Relaxed crystal structures

Rb2PdO2 (Immm), relaxed in r2SCAN+rVV10:
{"group": "Immm", "cell": {"a": 3.187, "b": 6.15, "c": 8.923}, "sites": [["Rb", "4i", 0, 0, 0.3212], ["Pd", "2b", 0, 0.5, 0.5], ["O", "4g", 0, 0.2143, 0]]}

RbTiO2F (P4/mmm), relaxed in r2SCAN+rVV10:
{"group": "P4/mmm", "cell": {"a": 3.871, "c": 4.222}, "sites": [["Rb", "1a", 0, 0, 0], ["Ti", "1d", 0.5, 0.5, 0.5], ["O", "2e", 0, 0.5, 0.5], ["F", "1c", 0.5, 0.5, 0]]}

KTiO2F (P4/mmm), relaxed in r2SCAN+rVV10:
{"group": "P4/mmm", "cell": {"a": 3.834, "c": 4.104}, "sites": [["K", "1a", 0, 0, 0], ["Ti", "1d", 0.5, 0.5, 0.5], ["O", "2e", 0, 0.5, 0.5], ["F", "1c", 0.5, 0.5, 0]]}

RbSbO3 (R-3), relaxed in r2SCAN+rVV10:
{"group": "R-3", "cell": {"a": 5.42, "c": 19.244}, "sites": [["Rb", "6c", 0, 0, 0.3594], ["Sb", "6c", 0, 0, 0.1648], ["O", "18f", 0.3299, 0.0678, 0.2261]]}

Rb5Nb4VO15 (P4), relaxed in r2SCAN+rVV10:
{"group": "P4", "cell": {"a": 8.507, "c": 5.297}, "sites": [["Rb", "4d", 0.0999, 0.2951, 0], ["Rb", "1b", 0.5, 0.5, -0.0013], ["V", "1a", 0, 0, 0.5061], ["Nb", "4d", 0.3954, 0.1977, 0.4975], ["O", "1a", 0, 0, 0.8135], ["O", "4d", 0.4009, 0.1972, 0.8331], ["O", "4d", 0.1924, 0.0936, 0.4243], ["O", "4d", 0.2987, 0.3986, 0.4095], ["O", "2c", 0, 0.5, 0.3964]]}

Rb5Nb4VO15 (P1), relaxed in r2SCAN+rVV10:
{"group": "P1", "cell": {"a": 3.903, "b": 9.142, "c": 10.957, "alpha": 75.72, "beta": 89.55, "gamma": 89.74}, "sites": [["Rb", "1a", 0, 0, 0], ["Rb", "1a", 0.0002, 0.6285, 0.1917], ["Rb", "1a", 0.9893, 0.8041, 0.6124], ["Rb", "1a", 0.991, 0.4016, 0.8032], ["Rb", "1a", 0.9991, 0.2248, 0.407], ["Nb", "1a", 0.4953, 0.5128, 0.5008], ["Nb", "1a", 0.4972, 0.0971, 0.6987], ["Nb", "1a", 0.4971, 0.9239, 0.3137], ["Nb", "1a", 0.4986, 0.321, 0.1016], ["V", "1a", 0.4415, 0.6992, 0.8876], ["O", "1a", -0.0002, 0.938, 0.3443], ["O", "1a", 0.0025, 0.1113, 0.7317], ["O", "1a", 0.0041, 0.3413, 0.1295], ["O", "1a", 0.0179, 0.7122, 0.9072], ["O", "1a", 0.4859, 0.6285, 0.7631], ["O", "1a", 0.4977, 0.0339, 0.5581], ["O", "1a", 0.4995, 0.2393, 0.9703], ["O", "1a", 0.4994, 0.4566, 0.3567], ["O", "1a", 0.4999, 0.733, 0.4476], ["O", "1a", 0.5001, 0.8579, 0.1749], ["O", "1a", 0.5021, 0.3179, 0.6336], ["O", "1a", 0.504, 0.1462, 0.2466], ["O", "1a", 0.5142, 0.5452, 0.0274], ["O", "1a", 0.5134, 0.9061, 0.8351], ["O", "1a", 0.9983, 0.5217, 0.5334]]}

Rb5Nb4VO15 (P1), relaxed in r2SCAN:
{"group": "P1", "cell": {"a": 3.876, "b": 9.282, "c": 11.655, "alpha": 72.05, "beta": 89.6, "gamma": 89.75}, "sites": [["Rb", "1a", 0, 0, 0], ["Rb", "1a", -0.0001, 0.6194, 0.1911], ["Rb", "1a", 0.9901, 0.8054, 0.6071], ["Rb", "1a", 0.9913, 0.4071, 0.8011], ["Rb", "1a", 0.9998, 0.2162, 0.402], ["Nb", "1a", 0.4966, 0.5113, 0.5037], ["Nb", "1a", 0.4984, 0.1007, 0.7073], ["Nb", "1a", 0.4976, 0.9185, 0.3086], ["Nb", "1a", 0.4995, 0.3203, 0.1004], ["V", "1a", 0.4384, 0.7039, 0.8935], ["O", "1a", 1.0001, 0.9344, 0.3403], ["O", "1a", 0.0025, 0.1161, 0.7408], ["O", "1a", 0.0037, 0.3389, 0.1308], ["O", "1a", 0.0136, 0.7149, 0.9129], ["O", "1a", 0.483, 0.6416, 0.7757], ["O", "1a", 0.4984, 0.0418, 0.5763], ["O", "1a", 0.5, 0.2462, 0.9767], ["O", "1a", 0.4999, 0.4547, 0.3711], ["O", "1a", 0.5003, 0.7337, 0.4491], ["O", "1a", 0.5003, 0.8543, 0.18], ["O", "1a", 0.5021, 0.3237, 0.6433], ["O", "1a", 0.5036, 0.1423, 0.2455], ["O", "1a", 0.5117, 0.5455, 0.0321], ["O", "1a", 0.5113, 0.911, 0.8464], ["O", "1a", 0.9991, 0.5239, 0.536]]}

RbNbO2S (P4mm), relaxed in r2SCAN+rVV10:
{"group": "P4mm", "cell": {"a": 3.813, "c": 6.714}, "sites": [["Rb", "1a", 0, 0, 0], ["Nb", "1b", 0.5, 0.5, 0.4028], ["S", "1b", 0.5, 0.5, 0.7344], ["O", "2c", 0.5, 0, 0.3237]]}

CsNbO3 (P4mm), relaxed in r2SCAN+rVV10:
{"group": "P4mm", "cell": {"a": 3.829, "c": 6.036}, "sites": [["Cs", "1a", 0, 0, 0], ["Nb", "1b", 0.5, 0.5, 0.4888], ["O", "1b", 0.5, 0.5, 0.7832], ["O", "2c", 0.5, 0, 0.4042]]}

Rb4Nb3VO12 (I4mm), relaxed in r2SCAN+rVV10:
{"group": "I4mm", "cell": {"a": 7.56, "c": 10.774}, "sites": [["Rb", "8c", 0.2448, 0.2448, 0], ["V", "2a", 0, 0, 0.2587], ["Nb", "2a", 0, 0, 0.7386], ["Nb", "4b", 0, 0.5, 0.249], ["O", "2a", 0, 0, 0.4107], ["O", "2a", 0, 0, 0.903], ["O", "4b", 0, 0.5, 0.4142], ["O", "8d", 0.2406, 0, 0.2172], ["O", "8d", 0.2526, 0, 0.6933]]}

Rb5Nb4VO15 (P1), relaxed in r2SCAN+rVV10:
{"group": "P1", "cell": {"a": 8.5, "b": 8.498, "c": 6.544, "alpha": 74.88, "beta": 58.69, "gamma": 89.99}, "sites": [["Rb", "1a", 0.3, 0.4, 0.5], ["Rb", "1a", 0.9071, 0.2023, 0.4989], ["Rb", "1a", 0.0994, 0.8077, 0.502], ["Rb", "1a", 0.4996, 0.0046, 0.4989], ["Rb", "1a", 0.7034, 0.6069, 0.4966], ["V", "1a", -0.0012, 0.0036, 0.0072], ["Nb", "1a", 0.4012, 0.2044, -0.0106], ["Nb", "1a", 0.8046, 0.3997, -0.0025], ["Nb", "1a", 0.6058, 0.8061, 0.0004], ["Nb", "1a", 0.2015, 0.6107, -0.0044], ["O", "1a", 0.8772, 0.9429, 0.3139], ["O", "1a", 0.2738, 0.1378, 0.322], ["O", "1a", 0.6704, 0.3368, 0.3316], ["O", "1a", 0.4649, 0.7388, 0.3344], ["O", "1a", 0.0696, 0.5381, 0.3295], ["O", "1a", 0.2254, 0.1126, 0.9209], ["O", "1a", 0.938, 0.2106, 0.9245], ["O", "1a", 0.8376, 0.9237, 0.929], ["O", "1a", 0.1252, 0.8264, 0.9245], ["O", "1a", 0.339, 0.4226, 0.9029], ["O", "1a", 0.6429, 0.3221, 0.9026], ["O", "1a", 0.7385, 0.6234, 0.9104], ["O", "1a", 0.4384, 0.7243, 0.9063], ["O", "1a", 0.042, 0.5236, 0.8982], ["O", "1a", 0.5454, 0.0245, 0.893]]}

Rb5Nb4VO15 (Pm), relaxed in r2SCAN+rVV10:
{"group": "Pm", "cell": {"a": 3.892, "b": 18.773, "c": 5.245, "beta": 90.43}, "sites": [["Rb", "2c", 0.99, 0.0938, 0], ["Rb", "2c", 0.002, 0.296, -0.0051], ["Rb", "1b", 0.0031, 0.5, -0.0054], ["V", "1a", 0.4376, 0, 0.5125], ["Nb", "2c", 0.4989, 0.1937, 0.4961], ["Nb", "2c", 0.5015, 0.3979, 0.4953], ["O", "1a", 0.0128, 0, 0.4622], ["O", "1a", 0.4831, 0, 0.8247], ["O", "2c", 0.5106, 0.0916, 0.3998], ["O", "2c", 0.5054, 0.2958, 0.4028], ["O", "1b", 0.505, 0.5, 0.4027], ["O", "2c", 0.0034, 0.194, 0.4179], ["O", "2c", 0.0035, 0.3979, 0.4163], ["O", "2c", 0.4995, 0.1942, 0.8345], ["O", "2c", 0.5037, 0.3979, 0.8341]]}

Rb5Nb4VO15 (Pma2), relaxed in r2SCAN+rVV10:
{"group": "Pma2", "cell": {"a": 5.597, "b": 5.576, "c": 23.638}, "sites": [["Rb", "2c", 0.25, 0.7203, 0], ["Rb", "2c", 0.25, 0.7485, 0.1953], ["Rb", "2c", 0.25, 0.7499, 0.3902], ["Rb", "2c", 0.25, 0.749, 0.5853], ["Rb", "2c", 0.25, 0.7416, 0.7889], ["Nb", "2c", 0.25, 0.2473, 0.1013], ["Nb", "2c", 0.25, 0.2499, 0.2962], ["Nb", "2c", 0.25, 0.2499, 0.4911], ["Nb", "2c", 0.25, 0.248, 0.6861], ["V", "2c", 0.25, 0.1813, 0.9142], ["O", "2a", 0, 0, 0.0874], ["O", "2b", 0, 0.5, 0.0876], ["O", "2a", 0, 0, 0.2824], ["O", "2b", 0, 0.5, 0.2824], ["O", "2a", 0, 0, 0.4773], ["O", "2b", 0, 0.5, 0.4773], ["O", "2a", 0, 0, 0.6713], ["O", "2b", 0, 0.5, 0.6736], ["O", "2c", 0.25, 0.2481, 0.1765], ["O", "2c", 0.25, 0.2499, 0.3714], ["O", "2c", 0.25, 0.2501, 0.5664], ["O", "2c", 0.25, 0.2402, 0.7612], ["O", "2a", 0, 0, 0.8937], ["O", "2c", 0.25, 0.4443, 0.8861], ["O", "2c", 0.25, 0.2188, 0.9845]]}
